Relaxed point defects in AsBrTe10Mg12 (P-42m)

Each is one defect in a periodic cell, named by the atoms that it adds and removes. Nearby atoms may have rearranged, and its site needn't be the most stable one. Unless it was free, the lattice is the bulk crystal's, which may come from another functional.

Br in place of one Mg atom (As4Br5Mg47Te40, charge -2, atomic moments summing to 0.5 μB), relaxed in r2SCAN+rVV10:
96
Lattice="12.7685 0 0 0 12.7685 0 0 0 19.1631" pbc="T T T"
As 6.414 0.033 0.023
Br 9.515 3.234 0.014
As 6.422 6.447 0.015
As 12.74 6.42 0.036
Br 9.496 9.519 0.019
Br 2.645 0.268 0.185
Mg 4.941 5 1.45
Mg 1.474 7.864 1.449
Mg 7.821 1.471 1.495
Mg 7.789 7.908 1.513
Mg 4.674 11.71 1.539
Mg 11.462 4.938 1.628
Mg 11.172 11.242 1.574
Te 0.13 2.984 2.868
Te 6.267 9.695 3.01
Te 6.371 3.226 3.112
Te 3.174 6.398 3.106
Te 9.583 6.429 3.081
Te 0.048 9.62 3.118
Te 9.544 0.04 3.159
Te 3.223 0.053 3.582
Mg 11.272 1.684 4.628
Mg 1.538 4.639 4.551
Mg 7.999 4.809 4.692
Mg 4.781 8.036 4.665
Mg 11.208 7.993 4.703
Mg 7.908 11.169 4.688
Mg 4.88 1.643 4.896
Mg 1.621 11.155 4.878
Te 9.606 3.209 6.316
Te 0.03 6.33 6.278
Te 6.388 6.42 6.309
Te 9.566 9.583 6.309
Te 12.706 0.026 6.386
Te 3.177 3.276 6.387
Te 3.204 9.494 6.445
Te 6.485 0.003 6.467
Mg 1.59 1.618 7.933
Mg 11.182 4.809 7.936
Mg 7.984 7.99 7.939
Mg 8.059 1.641 8.009
Mg 4.797 4.845 7.958
Mg 1.567 7.905 7.978
Mg 4.79 11.179 7.968
Mg 11.135 11.181 7.959
Te 3.177 0.016 9.573
Te 9.603 0.01 9.634
Te 6.397 3.232 9.587
Te 12.753 3.2 9.59
Te 3.191 6.373 9.624
Te 9.575 6.39 9.579
Te 6.396 9.569 9.596
Te 12.742 9.561 9.571
Mg 4.767 1.626 11.186
Mg 11.161 1.631 11.249
Mg 1.578 4.784 11.219
Mg 7.987 4.813 11.237
Mg 4.811 7.957 11.216
Mg 11.152 7.988 11.227
Mg 1.57 11.186 11.182
Mg 8.003 11.161 11.214
Te 6.391 0.015 12.759
Te 3.192 3.223 12.833
Te 12.738 6.369 12.835
Te 3.175 9.558 12.762
Te 12.741 12.766 12.828
Te 9.563 3.219 12.885
Te 6.387 6.377 12.879
Te 9.571 9.573 12.872
Mg 4.844 11.113 14.342
Mg 1.564 1.624 14.431
Mg 1.584 7.989 14.426
Mg 7.878 1.635 14.466
Mg 4.797 4.762 14.534
Mg 11.185 4.791 14.532
Mg 7.98 7.976 14.52
Mg 11.182 11.175 14.515
Te 3.226 12.727 15.81
Te 9.495 0.022 16.019
Te 3.186 6.438 16.047
Te 9.563 6.369 16.138
Te 0.026 9.553 16.081
Te 6.37 9.589 16.1
Te 6.29 3.11 16.175
Te 0.037 3.211 16.158
Mg 11.106 1.611 17.685
Mg 7.761 4.91 17.712
Mg 4.899 7.852 17.746
Mg 11.305 7.869 17.742
Mg 7.816 11.35 17.726
Mg 1.531 11.428 17.652
Mg 1.51 5.006 17.779
Mg 4.642 1.327 17.872
As 12.177 12.38 18.753
Br 3.396 3.617 19.003
Br 3.154 9.432 19.121

Te in place of one Mg atom (As4Br4Mg47Te41, charge +4), relaxed in r2SCAN+rVV10:
96
Lattice="12.7685 0 0 0 12.7685 0 0 0 19.1631" pbc="T T T"
Br 9.387 3.147 0.014
As 6.326 6.325 0.001
Br 3.15 9.395 0.002
Br 3.272 3.273 0.296
Mg 7.68 1.421 1.327
Mg 1.426 7.699 1.32
Mg 11.3 11.305 1.269
Mg 7.783 7.788 1.436
Mg 11.115 4.73 1.52
Mg 4.727 11.126 1.51
Mg 1.305 1.305 1.614
Mg 5.03 5.034 1.702
Te 12.66 9.426 2.813
Te 9.422 12.666 2.814
Te 9.517 6.349 3.033
Te 6.343 9.528 3.026
Te 6.341 3.055 3.056
Te 12.675 3.138 3.093
Te 3.05 6.351 3.05
Te 3.135 12.675 3.096
Mg 10.991 1.492 4.608
Mg 1.491 10.989 4.608
Mg 7.959 4.71 4.688
Mg 11.122 7.943 4.665
Mg 4.714 7.961 4.685
Mg 7.945 11.121 4.665
Mg 4.725 1.505 4.756
Mg 1.508 4.727 4.752
Te 12.67 12.669 6.167
Te 9.535 3.126 6.303
Te 3.162 3.163 6.317
Te 6.332 6.332 6.255
Te 12.721 6.392 6.312
Te 3.127 9.531 6.302
Te 9.554 9.552 6.286
Te 6.396 12.72 6.314
Mg 1.509 1.505 7.813
Mg 4.768 4.764 7.95
Mg 11.118 4.777 7.904
Mg 7.94 7.936 7.901
Mg 4.78 11.114 7.902
Mg 11.151 11.147 7.927
Mg 7.952 1.56 7.968
Mg 1.568 7.94 7.966
Te 12.767 3.164 9.484
Te 3.169 12.762 9.484
Te 9.609 0.007 9.597
Te 6.381 3.19 9.606
Te 3.192 6.368 9.612
Te 9.566 6.385 9.571
Te 0.008 9.594 9.59
Te 6.388 9.563 9.57
Mg 4.837 1.466 11.102
Mg 11.113 1.737 11.138
Mg 1.478 4.814 11.113
Mg 1.741 11.097 11.126
Mg 8.025 4.768 11.207
Mg 4.773 8.017 11.205
Mg 11.176 7.985 11.175
Mg 8 11.164 11.171
Te 0.025 0.008 12.733
Te 6.435 0.03 12.839
Te 3.171 3.143 12.795
Te 6.327 6.321 12.78
Te 0.038 6.416 12.844
Te 9.687 9.677 12.831
Te 9.693 3.279 12.936
Te 3.28 9.683 12.931
Mg 7.986 7.996 14.23
Mg 8.059 1.61 14.413
Mg 1.618 8.046 14.415
Te 1.587 1.536 14.457
Mg 4.819 4.81 14.525
Mg 11.222 4.957 14.549
Mg 4.945 11.232 14.534
Mg 11.211 11.204 14.583
Te 9.521 6.547 16.005
Te 6.53 9.531 15.999
Te 9.697 0.172 16.147
Te 6.515 3.273 16.067
Te 3.273 6.497 16.072
Te 0.177 9.689 16.145
Te 4.061 12.651 16.936
Te 12.637 4.07 16.956
Mg 11.259 7.984 17.538
Mg 7.97 11.27 17.528
Mg 7.879 5.084 17.649
Mg 5.087 7.871 17.642
Mg 11.326 1.666 17.868
Mg 1.664 11.332 17.854
Mg 5.166 2.125 18.101
Mg 2.114 5.165 18.11
As 12.469 6.051 18.878
As 6.043 12.484 18.869
As 0.035 0.033 19.049
Br 9.565 9.576 19.041

Te in place of one Mg atom (As4Br4Mg47Te41, charge +3, atomic moments summing to 0.6 μB), relaxed in r2SCAN+rVV10:
96
Lattice="12.7685 0 0 0 12.7685 0 0 0 19.1631" pbc="T T T"
As 6.334 6.401 0.005
Br 9.404 3.161 0.073
Br 3.371 3.158 0.179
Mg 1.52 7.73 1.253
Mg 11.295 11.312 1.366
Mg 7.692 1.302 1.514
Mg 11.123 4.698 1.518
Mg 7.81 7.825 1.457
Mg 4.893 11.243 1.502
Mg 1.372 1.312 1.617
Mg 5.092 4.944 1.615
Te 12.736 9.4 2.806
Te 3.112 6.313 2.974
Te 9.555 6.358 3.03
Te 9.553 12.688 3.018
Te 6.408 3.109 3.147
Te 12.733 3.149 3.099
Te 6.366 9.529 3.071
Te 3.188 12.684 3.114
Mg 11.169 7.943 4.647
Mg 1.545 10.994 4.595
Mg 11.11 1.522 4.695
Mg 1.56 4.754 4.722
Mg 8.008 4.753 4.728
Mg 4.735 7.931 4.654
Mg 7.972 11.119 4.704
Mg 4.758 1.545 4.758
Te 12.757 12.652 6.223
Te 3.175 3.179 6.33
Te 9.589 3.154 6.336
Te 6.353 6.355 6.28
Te 12.749 6.38 6.305
Te 3.158 9.511 6.292
Te 9.588 9.523 6.294
Te 6.398 12.73 6.333
Mg 1.553 1.52 7.849
Mg 7.972 1.577 7.95
Mg 4.795 4.77 7.945
Mg 11.155 4.794 7.933
Mg 1.577 7.944 7.942
Mg 7.958 7.948 7.918
Mg 4.775 11.122 7.9
Mg 11.164 11.14 7.918
Te 0.006 3.156 9.515
Te 3.186 12.765 9.522
Te 6.427 3.217 9.595
Te 3.19 6.368 9.582
Te 9.576 6.387 9.581
Te 6.383 9.568 9.563
Te 12.761 9.556 9.568
Te 9.6 12.764 9.575
Mg 4.847 1.539 11.091
Mg 11.089 1.717 11.134
Mg 1.48 4.841 11.108
Mg 1.676 11.095 11.095
Mg 8.038 4.788 11.235
Mg 4.772 7.998 11.172
Mg 11.158 7.989 11.198
Mg 7.977 11.178 11.162
Te 3.276 3.297 12.738
Te 12.661 12.65 12.694
Te 6.425 0.055 12.808
Te 6.35 6.372 12.789
Te 9.609 9.645 12.827
Te 9.688 3.269 12.945
Te 0.011 6.404 12.855
Te 3.211 9.613 12.851
Te 1.66 1.48 14.334
Mg 7.912 8.057 14.336
Mg 8.028 1.625 14.44
Mg 1.598 8.017 14.435
Mg 4.867 11.198 14.387
Mg 4.857 4.867 14.548
Mg 11.163 4.987 14.575
Mg 11.115 11.165 14.588
Te 6.463 9.684 16.045
Te 9.701 0.193 16.143
Te 6.426 3.211 16.083
Te 3.276 6.519 16.104
Te 9.417 6.497 16.059
Te 0.034 9.58 16.128
Te 3.367 12.757 16.237
Te 12.627 4.07 16.956
Mg 11.17 7.909 17.606
Mg 7.935 11.399 17.644
Mg 7.797 4.983 17.719
Mg 5.069 7.952 17.667
Mg 5.048 1.629 17.833
Mg 1.443 11.317 17.759
Mg 11.292 1.67 17.912
Mg 2.154 5.07 18.102
As 12.508 6.024 18.896
As 12.764 0.048 19.124
Br 3.149 9.523 19.099
Br 9.575 9.579 19.096
As 6.296 12.641 19.105

Mg in place of one Br atom (As4Br3Mg49Te40, charge +3), loosely relaxed in r2SCAN+rVV10:
96
Lattice="12.7685 0 0 0 12.7685 0 0 0 19.1631" pbc="T T T"
Br 9.691 9.597 0.022
As 6.516 12.636 0.039
Mg 11.332 11.448 1.345
Mg 1.489 7.706 1.36
Mg 4.95 11.242 1.429
Mg 7.831 1.41 1.513
Mg 11.002 5.065 1.538
Mg 7.869 7.987 1.505
Mg 5.349 5.291 1.755
Mg 1.049 0.908 2.216
Te 0.064 9.608 2.845
Te 12.732 3.312 2.991
Te 9.651 0.019 3.06
Te 6.449 3.186 3.108
Te 3.234 6.436 3.065
Te 6.384 9.617 3.135
Te 9.505 6.524 3.198
Te 3.316 12.666 3.17
Mg 1.665 4.853 4.719
Mg 11.271 8.105 4.678
Mg 1.684 11.009 4.731
Mg 8.035 11.193 4.729
Mg 4.835 1.622 4.783
Mg 11.146 1.628 4.759
Mg 8.006 4.772 4.815
Mg 4.824 8.005 4.786
Te 0.071 12.752 6.216
Te 6.45 0.017 6.345
Te 3.192 3.218 6.31
Te 0.033 6.433 6.28
Te 9.642 9.602 6.314
Te 9.642 3.217 6.39
Te 6.405 6.385 6.379
Te 3.231 9.53 6.427
Mg 1.613 1.595 7.926
Mg 11.244 11.182 7.932
Mg 8.036 1.588 8.002
Mg 4.789 4.788 7.983
Mg 11.259 4.83 7.979
Mg 1.613 7.94 8.021
Mg 8.068 7.985 7.961
Mg 4.858 11.182 7.982
Te 3.211 0.015 9.542
Te 0.056 3.194 9.593
Te 6.401 3.187 9.572
Te 3.206 6.355 9.636
Te 9.657 6.393 9.605
Te 0.011 9.562 9.595
Te 6.459 9.568 9.578
Te 9.651 12.743 9.576
Mg 11.264 1.538 11.185
Mg 4.808 1.584 11.174
Mg 8.005 4.795 11.153
Mg 4.869 7.952 11.176
Mg 8.065 11.144 11.205
Mg 1.613 11.2 11.15
Mg 1.615 4.782 11.264
Mg 11.25 7.943 11.265
Te 9.606 3.143 12.747
Te 3.251 9.611 12.733
Te 3.213 3.157 12.85
Te 6.438 6.358 12.838
Te 6.413 12.753 12.787
Te 9.638 9.528 12.862
Te 0.034 12.71 12.891
Te 0.084 6.383 13.02
Mg 1.671 1.537 14.434
Mg 8.003 1.591 14.358
Mg 11.084 4.724 14.375
Mg 4.813 4.764 14.406
Mg 8.025 7.95 14.449
Mg 4.84 11.136 14.38
Mg 1.764 8.131 14.454
Mg 11.274 11.029 14.486
Te 6.376 9.519 16.047
Te 9.506 12.608 15.972
Te 12.712 3.089 16.128
Te 6.461 3.201 16.054
Te 3.268 6.412 16.066
Te 9.671 6.371 16.115
Te 3.241 12.716 16.079
Te 0.07 9.507 16.31
Mg 0.752 5.682 16.701
Mg 5.344 1.101 17.4
Mg 10.991 1.356 17.586
Mg 7.847 4.965 17.663
Mg 4.928 7.884 17.736
Mg 7.856 11.166 17.673
Mg 1.491 11.438 17.767
Mg 11.256 7.784 17.886
As 0.047 0.389 19.124
Mg 0.271 3.249 19.095
As 0.029 6.03 19.13
As 6.535 6.527 19.122
Br 9.573 3.195 19.155
Br 3.174 9.579 19.158

Mg in place of one Br atom (As4Br3Mg49Te40, charge -1), relaxed in r2SCAN+rVV10:
96
Lattice="12.7685 0 0 0 12.7685 0 0 0 19.1631" pbc="T T T"
Br 9.576 3.191 0.009
Br 3.192 9.576 -0.001
Br 9.576 9.575 0.001
As 12.484 6.537 0.108
As 6.67 12.613 0.108
Mg 1.081 1.842 1.132
Mg 5.299 4.531 1.123
Mg 1.5 7.708 1.444
Mg 4.883 11.442 1.442
Mg 7.82 7.93 1.5
Mg 11.331 11.218 1.5
Mg 8.031 1.347 1.585
Mg 11.122 5.031 1.582
Te 3.039 0.255 2.816
Te 3.344 6.126 2.816
Te 0.115 9.526 3.076
Te 6.267 9.624 3.073
Te 6.59 3.118 3.16
Te 12.561 3.263 3.161
Te 9.47 6.511 3.226
Te 9.683 12.637 3.228
Mg 4.752 1.588 4.575
Mg 1.631 4.796 4.575
Mg 4.711 7.855 4.552
Mg 1.671 11.295 4.553
Mg 11.231 8.028 4.737
Mg 7.919 11.122 4.736
Mg 11.156 1.579 4.826
Mg 7.994 4.803 4.823
Te 3.191 9.576 6.196
Te 6.321 0.009 6.309
Te 3.19 3.191 6.265
Te 0.062 6.374 6.309
Te 6.316 6.408 6.346
Te 0.066 12.741 6.347
Te 9.575 9.575 6.37
Te 9.574 3.191 6.45
Mg 1.658 1.587 7.941
Mg 4.724 4.795 7.941
Mg 1.618 8.029 7.904
Mg 4.764 11.124 7.905
Mg 7.919 1.576 7.979
Mg 11.231 4.808 7.977
Mg 7.958 7.971 7.959
Mg 11.19 11.179 7.959
Te 0.079 3.198 9.573
Te 6.302 3.184 9.576
Te 3.182 6.436 9.591
Te 9.575 6.385 9.584
Te 0.02 9.581 9.586
Te 6.362 9.571 9.587
Te 3.198 12.715 9.591
Te 9.576 12.767 9.584
Mg 4.742 1.585 11.236
Mg 11.255 1.572 11.169
Mg 1.639 4.797 11.235
Mg 7.897 4.811 11.169
Mg 11.192 7.977 11.202
Mg 7.957 11.176 11.203
Mg 4.756 8.027 11.267
Mg 1.625 11.125 11.267
Te 9.575 3.19 12.662
Te 0.053 6.417 12.836
Te 9.576 9.576 12.8
Te 6.326 12.734 12.838
Te 0.077 0.019 12.866
Te 3.189 3.19 12.903
Te 6.306 6.364 12.865
Te 3.191 9.576 12.989
Mg 8.061 1.557 14.313
Mg 11.089 4.825 14.313
Mg 7.902 8.033 14.42
Mg 11.249 11.12 14.421
Mg 1.621 1.617 14.604
Mg 4.758 4.767 14.601
Mg 1.677 7.841 14.627
Mg 4.705 11.311 14.631
Te 6.644 3.234 15.956
Te 12.507 3.153 15.96
Te 9.632 6.514 15.96
Te 9.519 12.64 15.961
Te 6.256 9.522 16.102
Te 0.127 9.629 16.1
Te 3.344 0.298 16.383
Te 3.037 6.087 16.381
Mg 11.183 1.354 17.611
Mg 7.968 5.032 17.609
Mg 11.277 7.976 17.649
Mg 7.878 11.174 17.65
Mg 4.886 7.697 17.745
Mg 1.496 11.452 17.747
Mg 5.555 1.722 18.044
Mg 0.837 4.665 18.042
Mg 3.19 3.18 18.653
As 6.548 6.423 19.137
As 12.6 12.725 19.136

Mg in place of one Br atom (As4Br3Mg49Te40, charge -3), loosely relaxed in r2SCAN+rVV10:
96
Lattice="12.7685 0 0 0 12.7685 0 0 0 19.1631" pbc="T T T"
Br 9.635 3.193 0.003
As 12.581 6.597 0.046
Br 3.205 9.62 0.001
As 12.39 12.37 0.025
As 6.582 12.6 0.044
Mg 4.53 4.561 0.439
Mg 1.154 1.145 1.365
Mg 11.346 4.892 1.423
Mg 4.912 11.327 1.429
Mg 7.749 7.733 1.497
Mg 7.821 1.399 1.557
Mg 1.403 7.812 1.554
Mg 11.034 11.02 1.567
Te 6.261 3.252 2.888
Te 3.255 6.251 2.889
Te 12.677 3.096 3.102
Te 9.543 6.304 3.095
Te 6.319 9.525 3.098
Te 3.11 12.664 3.095
Te 12.731 9.535 3.216
Te 9.545 12.721 3.213
Mg 4.774 1.608 4.517
Mg 1.613 4.766 4.526
Mg 7.859 4.679 4.604
Mg 4.684 7.848 4.608
Mg 11.129 7.878 4.725
Mg 7.885 11.125 4.724
Mg 11.13 1.599 4.778
Mg 1.604 11.127 4.776
Te 3.202 3.193 6.242
Te 6.31 0.023 6.308
Te 0.025 6.304 6.31
Te 6.361 6.351 6.303
Te 9.55 9.545 6.336
Te 9.488 3.194 6.366
Te 3.203 9.488 6.365
Te 12.767 12.765 6.386
Mg 1.636 1.635 7.899
Mg 4.767 4.763 7.909
Mg 11.156 4.765 7.931
Mg 7.945 7.942 7.922
Mg 11.151 11.148 7.946
Mg 4.769 11.16 7.933
Mg 7.922 1.569 7.96
Mg 1.571 7.924 7.955
Te 3.214 0.045 9.556
Te 9.576 0.002 9.58
Te 0.041 3.21 9.553
Te 6.365 3.201 9.594
Te 3.202 6.365 9.587
Te 9.579 6.392 9.567
Te 0.004 9.575 9.58
Te 6.394 9.58 9.566
Mg 11.227 1.601 11.178
Mg 1.624 4.777 11.244
Mg 7.988 4.797 11.207
Mg 4.794 7.991 11.202
Mg 11.176 7.978 11.215
Mg 1.6 11.233 11.175
Mg 7.975 11.179 11.216
Mg 4.775 1.627 11.256
Te 6.409 0.03 12.824
Te 0.066 0.069 12.844
Te 9.678 3.247 12.766
Te 0.029 6.407 12.816
Te 6.38 6.385 12.813
Te 9.612 9.616 12.823
Te 3.246 9.685 12.759
Te 3.203 3.211 12.901
Mg 8.082 1.641 14.39
Mg 7.988 7.996 14.428
Mg 1.635 8.089 14.374
Mg 11.297 4.744 14.521
Mg 11.223 11.233 14.467
Mg 4.738 11.299 14.522
Mg 1.624 1.632 14.619
Mg 4.808 4.817 14.572
Te 6.533 3.197 16.004
Te 9.644 6.43 16.004
Te 3.197 6.557 15.996
Te 0.093 9.668 16.038
Te 6.427 9.651 16.008
Te 9.673 0.102 16.052
Te 3.309 0.154 16.257
Te 0.153 3.319 16.26
Mg 7.857 5.015 17.629
Mg 5.014 7.866 17.64
Mg 11.292 7.995 17.634
Mg 7.983 11.31 17.634
Mg 11.468 1.489 17.802
Mg 1.489 11.446 17.781
Mg 5.239 1.751 18.192
Mg 1.745 5.289 18.181
Mg 2.571 2.617 18.679
As 6.359 6.357 19.126
Br 9.416 9.427 19.146

Mg in place of one Br atom (As4Br3Mg49Te40, charge -2, atomic moments summing to 0.2 μB), relaxed in r2SCAN+rVV10:
96
Lattice="12.7685 0 0 0 12.7685 0 0 0 19.1631" pbc="T T T"
As 12.584 12.482 0.002
As 6.522 12.592 0.044
As 12.57 6.64 0.056
Mg 4.382 4.882 0.704
Mg 1.352 1.142 1.443
Mg 11.37 4.9 1.422
Mg 7.751 1.444 1.509
Mg 7.779 7.745 1.49
Mg 11.129 11.162 1.511
Mg 4.929 11.252 1.45
Mg 1.363 7.868 1.584
Te 6.162 3.291 2.822
Te 3.2 6.372 3.005
Te 9.534 0.019 3.129
Te 12.759 3.107 3.054
Te 9.557 6.294 3.072
Te 6.373 9.514 3.117
Te 3.176 12.607 3.145
Te 12.687 9.594 3.208
Mg 4.786 1.619 4.546
Mg 7.82 4.697 4.548
Mg 1.602 4.773 4.591
Mg 11.145 1.625 4.72
Mg 4.729 7.915 4.688
Mg 11.11 7.9 4.716
Mg 7.938 11.165 4.703
Mg 1.577 11.122 4.809
Te 6.34 0.031 6.297
Te 3.202 3.184 6.261
Te 9.473 3.204 6.291
Te 0.001 6.328 6.31
Te 6.374 6.338 6.308
Te 9.547 9.559 6.333
Te 12.741 0.016 6.367
Te 3.191 9.512 6.4
Mg 1.61 1.632 7.914
Mg 7.951 1.581 7.947
Mg 4.791 4.74 7.926
Mg 11.127 4.761 7.907
Mg 7.956 7.943 7.929
Mg 4.786 11.181 7.941
Mg 1.568 7.916 7.974
Mg 11.151 11.155 7.952
Te 9.581 0.01 9.583
Te 3.212 0.054 9.554
Te 6.4 3.194 9.609
Te 12.766 3.204 9.554
Te 3.199 6.328 9.576
Te 9.577 6.38 9.573
Te -0.001 9.574 9.582
Te 6.395 9.575 9.565
Mg 4.792 1.616 11.246
Mg 11.199 1.609 11.21
Mg 1.613 4.75 11.23
Mg 8.035 4.769 11.244
Mg 4.815 7.937 11.173
Mg 11.181 7.96 11.212
Mg 1.594 11.239 11.161
Mg 7.986 11.173 11.202
Te 3.232 9.626 12.695
Te 6.43 0.028 12.824
Te 0.064 0.071 12.85
Te 6.392 6.349 12.829
Te 0.017 6.364 12.826
Te 9.61 9.597 12.818
Te 3.206 3.192 12.895
Te 9.693 3.235 12.882
Mg 1.606 8.087 14.33
Mg 8.028 7.945 14.419
Mg 4.804 11.163 14.406
Mg 11.197 11.24 14.439
Mg 8.02 1.652 14.462
Mg 1.656 1.601 14.609
Mg 11.364 4.732 14.612
Mg 4.806 4.786 14.562
Te 3.224 6.598 15.944
Te 0.013 9.609 16.004
Te 6.486 9.623 15.994
Te 9.665 0.1 16.071
Te 6.398 3.126 16.117
Te 9.615 6.354 16.051
Te 3.284 12.691 16.097
Te 0.281 3.297 16.366
Mg 5.04 7.872 17.61
Mg 11.223 7.984 17.642
Mg 7.955 11.318 17.638
Mg 7.812 4.945 17.665
Mg 1.486 11.298 17.704
Mg 11.441 1.477 17.782
Mg 4.955 1.412 18.005
Mg 1.787 5.503 18.14
Mg 2.577 2.832 18.679
As 6.363 6.376 19.129
Br 9.461 9.517 19.146
Br 9.626 3.188 19.157
Br 3.207 9.584 19.156

Mg in place of one Te atom (As4Br4Mg49Te39, charge +4), loosely relaxed in r2SCAN+rVV10:
96
Lattice="12.7685 0 0 0 12.7685 0 0 0 19.1631" pbc="T T T"
Br 9.539 3.224 0.03
As 0.026 6.383 0.048
Br 3.087 9.609 0.039
As 6.212 0.097 0.099
As 12.73 0.106 0.303
Mg 2.412 0.934 0.343
Mg 10.893 5.243 1.13
Mg 11.06 11.071 1.186
Mg 7.818 7.817 1.423
Mg 7.799 1.496 1.483
Mg 4.986 4.96 1.462
Mg 1.451 7.894 1.462
Mg 4.807 11.265 1.452
Mg 0.006 0.027 2.986
Te 9.708 0.038 3.007
Te 3.03 0.116 3.038
Te 3.185 6.407 3.038
Te 6.295 9.539 2.978
Te 12.759 9.722 3.031
Te 6.41 3.245 3.079
Te 9.554 6.462 3.152
Mg 7.895 11.124 4.466
Mg 4.834 1.653 4.661
Mg 4.858 7.914 4.71
Mg 11.166 8.12 4.707
Mg 8.002 4.758 4.76
Mg 1.764 10.997 4.845
Mg 1.921 5.197 5.106
Mg 9.913 0.396 5.904
Te 0.019 0.096 6.064
Te 6.572 0.099 6.235
Te 3.275 3.211 6.345
Te 9.687 3.152 6.264
Te 9.603 9.831 6.27
Te 6.469 6.409 6.366
Te 12.704 6.52 6.378
Te 3.355 9.518 6.413
Mg 1.596 1.653 7.921
Mg 4.933 11.274 7.949
Mg 7.932 1.894 8.037
Mg 11.17 4.783 7.998
Mg 4.838 4.868 8.036
Mg 8.03 8.103 7.956
Mg 11.398 11.156 7.997
Mg 1.631 8.015 8.06
Te 9.639 0.082 9.373
Te 3.211 0.044 9.493
Te 9.595 6.455 9.544
Te 0.054 3.229 9.553
Te 3.217 6.425 9.645
Te 6.433 9.656 9.578
Te 6.333 3.279 9.713
Te 0.073 9.613 9.667
Mg 11.218 1.625 11.144
Mg 8.001 4.907 11.244
Mg 11.162 8.011 11.244
Mg 4.804 8.099 11.232
Mg 1.65 11.288 11.243
Mg 8.017 11.283 11.155
Mg 4.744 1.593 11.258
Mg 1.607 4.812 11.253
Te 9.61 3.206 12.751
Te 6.384 6.491 12.844
Te 9.578 9.683 12.803
Te 6.379 0.016 12.866
Te 12.753 0.053 12.859
Te 3.139 3.165 12.889
Te 0.004 6.425 12.854
Te 3.206 9.696 12.881
Mg 8.08 1.596 14.396
Mg 11.16 4.786 14.414
Mg 4.744 4.86 14.374
Mg 1.601 8.061 14.43
Mg 7.974 8.112 14.436
Mg 1.532 1.629 14.542
Mg 11.112 11.259 14.474
Mg 4.734 11.275 14.564
Te 6.446 3.259 15.903
Te 9.563 6.421 16.014
Te 3.166 6.434 16.06
Te 6.343 9.646 16.117
Te 12.71 9.625 16.087
Te 9.565 0.048 16.229
Te 12.699 3.214 16.158
Te 3.058 0.081 16.403
Mg 7.757 5.016 17.54
Mg 5.121 1.596 17.554
Mg 1.425 4.993 17.627
Mg 11.393 7.727 17.576
Mg 4.967 7.801 17.629
Mg 7.651 11.447 17.709
Mg 11.295 1.526 17.809
Mg 1.255 11.219 17.838
Br 3.313 3.32 19.03
As 6.392 6.379 19.133
Br 9.467 9.524 19.068

Mg in place of one Te atom (As4Br4Mg49Te39, charge -2), relaxed in r2SCAN+rVV10:
96
Lattice="12.7685 0 0 0 12.7685 0 0 0 19.1631" pbc="T T T"
As 6.336 6.49 0.018
Br 3.21 9.605 0.032
Br 9.588 9.657 0.033
As 6.347 12.733 0.003
As 0.255 0.273 0.367
Mg 11.41 4.786 1.143
Mg 7.753 1.456 1.483
Mg 4.882 5.038 1.493
Mg 7.926 7.783 1.481
Mg 5.04 11.171 1.479
Mg 1.452 7.868 1.558
Mg 11.441 11.494 1.629
Mg 2.248 1.851 1.697
Mg 12.268 2.287 2.034
Te 9.67 6.239 2.969
Te 6.277 3.193 3.081
Te 3.025 6.255 3.142
Te 6.461 9.461 3.135
Te 9.603 0.165 3.155
Te 12.715 9.576 3.16
Te 3.355 12.497 3.181
Mg 1.394 3.736 3.898
Mg 7.981 4.768 4.627
Mg 4.774 1.519 4.745
Mg 11.198 7.798 4.711
Mg 4.675 7.899 4.668
Mg 8.06 11.162 4.675
Mg 11.436 2.009 4.787
Mg 1.542 11.163 4.791
Te 0.087 6.114 6.138
Te 3.103 3.134 6.245
Te 6.35 6.347 6.3
Te 9.605 9.49 6.311
Te 9.482 3.23 6.404
Te 3.147 9.511 6.377
Te 6.427 12.704 6.357
Te 12.705 12.763 6.406
Mg 1.485 7.799 7.829
Mg 4.708 4.719 7.863
Mg 11.168 4.852 7.893
Mg 7.943 7.95 7.923
Mg 4.763 11.142 7.941
Mg 1.592 1.585 7.953
Mg 7.958 1.57 7.985
Mg 11.152 11.109 7.968
Te 6.337 3.191 9.585
Te 12.738 3.219 9.564
Te 3.166 6.348 9.557
Te 9.566 6.405 9.599
Te 0.007 9.491 9.559
Te 6.382 9.571 9.588
Te 9.57 12.742 9.61
Te 3.202 12.763 9.601
Mg 4.786 1.596 11.249
Mg 11.171 1.622 11.188
Mg 1.537 4.813 11.208
Mg 7.958 4.787 11.195
Mg 4.741 7.977 11.172
Mg 11.144 8.006 11.245
Mg 1.566 11.152 11.17
Mg 7.957 11.171 11.24
Te 12.765 0.017 12.812
Te 3.128 3.195 12.825
Te 9.599 3.227 12.839
Te 6.37 6.418 12.811
Te 3.182 9.601 12.833
Te 6.419 0.031 12.901
Te 12.758 6.438 12.892
Te 9.592 9.639 12.905
Mg 4.71 4.839 14.408
Mg 1.557 1.612 14.502
Mg 8.107 1.592 14.538
Mg 11.158 4.83 14.526
Mg 7.964 8.007 14.474
Mg 1.559 8.086 14.528
Mg 4.761 11.204 14.488
Mg 11.156 11.306 14.547
Te 6.355 3.223 15.93
Te 3.15 0.01 16.131
Te 0.011 3.246 16.132
Te 9.545 6.438 16.135
Te 3.185 6.461 16.075
Te 6.414 9.651 16.097
Te 0.021 9.756 16.172
Te 9.752 0.174 16.306
Mg 5.03 1.452 17.613
Mg 7.644 4.997 17.643
Mg 4.913 7.923 17.706
Mg 11.277 7.993 17.717
Mg 7.913 11.388 17.727
Mg 1.425 5.025 17.755
Mg 1.441 11.453 17.933
Mg 11.454 1.831 18.173
Br 3.489 3.354 18.852
Br 9.028 3.185 18.969
As 0.013 6.59 19.127
